Relaxed structures: I4/mmm BaO2(001) on Fm-3m CdO(100)

4 cells of BaO2(001) on 5 of CdO(100), with [010] along [01-3]; the film is strained by −1.8% and −1.8% in the plane and +1.1% along its normal. The learned potential PET-MAD placed the film on the substrate, for up to three pairs of terminations. DFT then relaxed up to 6 Å on each side of the interface, with the rest of the substrate held and the rest of the film rigid, and the same atoms of each slab alone.

The interface (24 Ba, 50 Cd and 98 O atoms), relaxed in r2SCAN+rVV10:
172
Lattice="3.3274 6.6548 0 -6.6548 3.3274 0 0 0 56" pbc="T T F"
Cd -1.663 1.662 6.869
O -3.328 3.326 6.861
O 0 3.326 6.861
Cd -4.99 4.989 6.869
Cd -1.663 4.989 6.869
Cd 1.665 4.989 6.869
O -3.328 6.654 6.861
O 0 6.654 6.861
O 3.327 6.654 6.861
Cd -1.663 8.317 6.869
O -1.668 1.662 9.205
Cd -3.33 3.325 9.192
Cd -0.003 3.325 9.192
O -4.995 4.989 9.205
O -1.668 4.989 9.205
O 1.66 4.989 9.205
Cd -3.33 6.653 9.192
Cd -0.003 6.653 9.192
Cd 3.325 6.653 9.192
O -1.668 8.317 9.205
O 0 0 11.533
Cd -1.664 1.664 11.533
O -3.327 3.327 11.533
O 0 3.327 11.533
Cd -4.991 4.991 11.533
Cd -1.664 4.991 11.533
Cd 1.664 4.991 11.533
O -3.327 6.655 11.533
O 0 6.655 11.533
Cd -1.664 8.319 11.533
Cd 0 0 13.886
O -1.664 1.664 13.886
Cd -3.327 3.327 13.886
Cd 0 3.327 13.886
O -4.991 4.991 13.886
O -1.664 4.991 13.886
O 1.664 4.991 13.886
Cd -3.327 6.655 13.886
Cd 0 6.655 13.886
O -1.664 8.319 13.886
O 0 0 16.238
Cd -1.664 1.664 16.238
O -3.327 3.327 16.238
O 0 3.327 16.238
Cd -4.991 4.991 16.238
Cd -1.664 4.991 16.238
Cd 1.664 4.991 16.238
O -3.327 6.655 16.238
O 0 6.655 16.238
Cd -1.664 8.319 16.238
Cd 0 0 18.591
O -1.664 1.664 18.591
Cd -3.327 3.327 18.591
Cd 0 3.327 18.591
O -4.991 4.991 18.591
O -1.664 4.991 18.591
O 1.664 4.991 18.591
Cd -3.327 6.655 18.591
Cd 0 6.655 18.591
O -1.664 8.319 18.591
O 0 0 20.944
Cd -1.664 1.664 20.944
O -3.327 3.327 20.944
O 0 3.327 20.944
Cd -4.991 4.991 20.944
Cd -1.664 4.991 20.944
Cd 1.664 4.991 20.944
O -3.327 6.655 20.944
O 0 6.655 20.944
Cd -1.664 8.319 20.944
Cd 0 0 23.297
O -1.664 1.664 23.297
Cd -3.327 3.327 23.297
Cd 0 3.327 23.297
O -4.991 4.991 23.297
O -1.664 4.991 23.297
O 1.664 4.991 23.297
Cd -3.327 6.655 23.297
Cd 0 6.655 23.297
O -1.664 8.319 23.297
O -3.295 3.318 25.646
O -0.009 3.296 25.646
Cd -4.99 4.967 25.627
Cd -1.639 4.992 25.627
Cd 1.639 4.991 25.627
O -3.327 6.657 25.592
O 0.01 6.687 25.647
O 3.296 6.664 25.646
Cd -1.663 8.343 25.628
Cd -1.663 1.664 25.655
O -4.94 4.945 27.931
O 1.615 4.943 27.933
O -1.615 5.041 27.933
Cd -3.327 6.657 27.858
O -1.711 8.369 27.936
Cd 0.042 3.279 27.99
Cd -3.277 3.37 27.991
Cd 3.28 6.615 27.99
Cd -0.041 6.703 27.992
O -1.661 1.663 28.145
O 0.879 2.476 30.446
O -2.478 4.188 30.444
O 2.496 5.773 30.445
O -0.863 7.482 30.444
Ba -1.655 1.655 31.099
Ba -4.984 3.312 31.209
Ba 0.01 4.981 31.214
Ba -3.32 6.641 31.294
O 0.783 2.536 31.936
O -2.54 4.093 31.934
O 2.556 5.87 31.935
O -0.766 7.425 31.935
O -1.655 1.655 33.888
O -4.981 3.319 33.889
O 0.01 4.982 33.89
O -3.318 6.647 33.893
Ba 0.832 2.482 34.631
Ba -2.483 4.139 34.631
Ba 2.502 5.824 34.631
Ba -0.812 7.48 34.632
O -1.653 1.655 35.369
O -4.981 3.319 35.369
O 0.01 4.982 35.369
O -3.317 6.646 35.369
O 0.842 2.487 37.322
O -2.485 4.151 37.322
O 2.506 5.814 37.322
O -0.822 7.478 37.322
Ba -1.653 1.657 38.068
Ba -4.981 3.32 38.068
Ba 0.01 4.984 38.068
Ba -3.317 6.648 38.068
O 0.842 2.487 38.814
O -2.485 4.15 38.814
O 2.506 5.814 38.814
O -0.822 7.478 38.814
O -1.654 1.655 40.768
O -4.981 3.319 40.768
O 0.01 4.983 40.768
O -3.317 6.646 40.768
Ba 0.842 2.488 41.514
Ba -2.485 4.152 41.514
Ba 2.506 5.816 41.514
Ba -0.822 7.479 41.514
O -1.653 1.655 42.26
O -4.981 3.319 42.26
O 0.01 4.982 42.26
O -3.317 6.646 42.26
O 0.842 2.487 44.213
O -2.485 4.151 44.213
O 2.506 5.814 44.213
O -0.822 7.478 44.213
Ba -1.655 1.653 44.946
Ba -4.983 3.317 44.946
Ba 0.008 4.981 44.946
Ba -3.319 6.644 44.946
O 0.84 2.489 45.693
O -2.487 4.152 45.693
O 2.504 5.816 45.693
O -0.823 7.48 45.693
O -1.658 1.65 47.625
O -4.986 3.313 47.625
O 0.005 4.977 47.625
O -3.322 6.641 47.625
Ba 0.839 2.479 48.361
Ba -2.489 4.143 48.361
Ba 2.503 5.806 48.361
Ba -0.825 7.47 48.361
O -1.656 1.648 49.119
O -4.983 3.311 49.119
O 0.008 4.975 49.119
O -3.32 6.639 49.119

The strained slab of I4/mmm BaO2(001) alone (24 Ba and 48 O atoms), relaxed in r2SCAN+rVV10:
72
Lattice="3.3274 6.6548 0 -6.6548 3.3274 0 0 0 32" pbc="T T F"
O 0.843 2.486 6.658
O -2.484 4.15 6.658
O 2.507 5.814 6.658
O -0.821 7.477 6.658
Ba -1.652 1.654 7.428
Ba -4.98 3.318 7.428
Ba 0.011 4.982 7.428
Ba -3.316 6.645 7.428
O 0.843 2.486 8.149
O -2.485 4.15 8.149
O 2.506 5.814 8.149
O -0.821 7.478 8.149
O -1.652 1.658 10.098
O -4.979 3.321 10.098
O 0.012 4.985 10.098
O -3.315 6.649 10.098
Ba 0.844 2.489 10.836
Ba -2.483 4.153 10.836
Ba 2.508 5.816 10.836
Ba -0.82 7.48 10.836
O -1.651 1.658 11.578
O -4.978 3.321 11.578
O 0.013 4.985 11.578
O -3.315 6.649 11.578
O 0.845 2.49 13.532
O -2.483 4.154 13.532
O 2.509 5.817 13.532
O -0.819 7.481 13.532
Ba -1.651 1.659 14.278
Ba -4.978 3.323 14.278
Ba 0.013 4.987 14.278
Ba -3.314 6.65 14.278
O 0.845 2.49 15.024
O -2.483 4.153 15.024
O 2.508 5.817 15.024
O -0.819 7.481 15.024
O -1.651 1.658 16.977
O -4.978 3.322 16.977
O 0.013 4.985 16.977
O -3.314 6.649 16.977
Ba 0.845 2.491 17.723
Ba -2.482 4.155 17.723
Ba 2.509 5.819 17.723
Ba -0.819 7.482 17.723
O -1.651 1.658 18.469
O -4.978 3.321 18.469
O 0.013 4.985 18.469
O -3.315 6.649 18.469
O 0.845 2.49 20.422
O -2.483 4.154 20.422
O 2.509 5.817 20.422
O -0.819 7.481 20.422
Ba -1.653 1.656 21.156
Ba -4.98 3.32 21.156
Ba 0.011 4.983 21.156
Ba -3.317 6.647 21.156
O 0.843 2.492 21.902
O -2.484 4.155 21.902
O 2.507 5.819 21.902
O -0.821 7.483 21.902
O -1.656 1.652 23.835
O -4.983 3.316 23.835
O 0.008 4.98 23.835
O -3.319 6.643 23.835
Ba 0.841 2.482 24.57
Ba -2.486 4.145 24.57
Ba 2.505 5.809 24.57
Ba -0.822 7.473 24.57
O -1.653 1.651 25.328
O -4.981 3.314 25.328
O 0.01 4.978 25.328
O -3.317 6.642 25.328
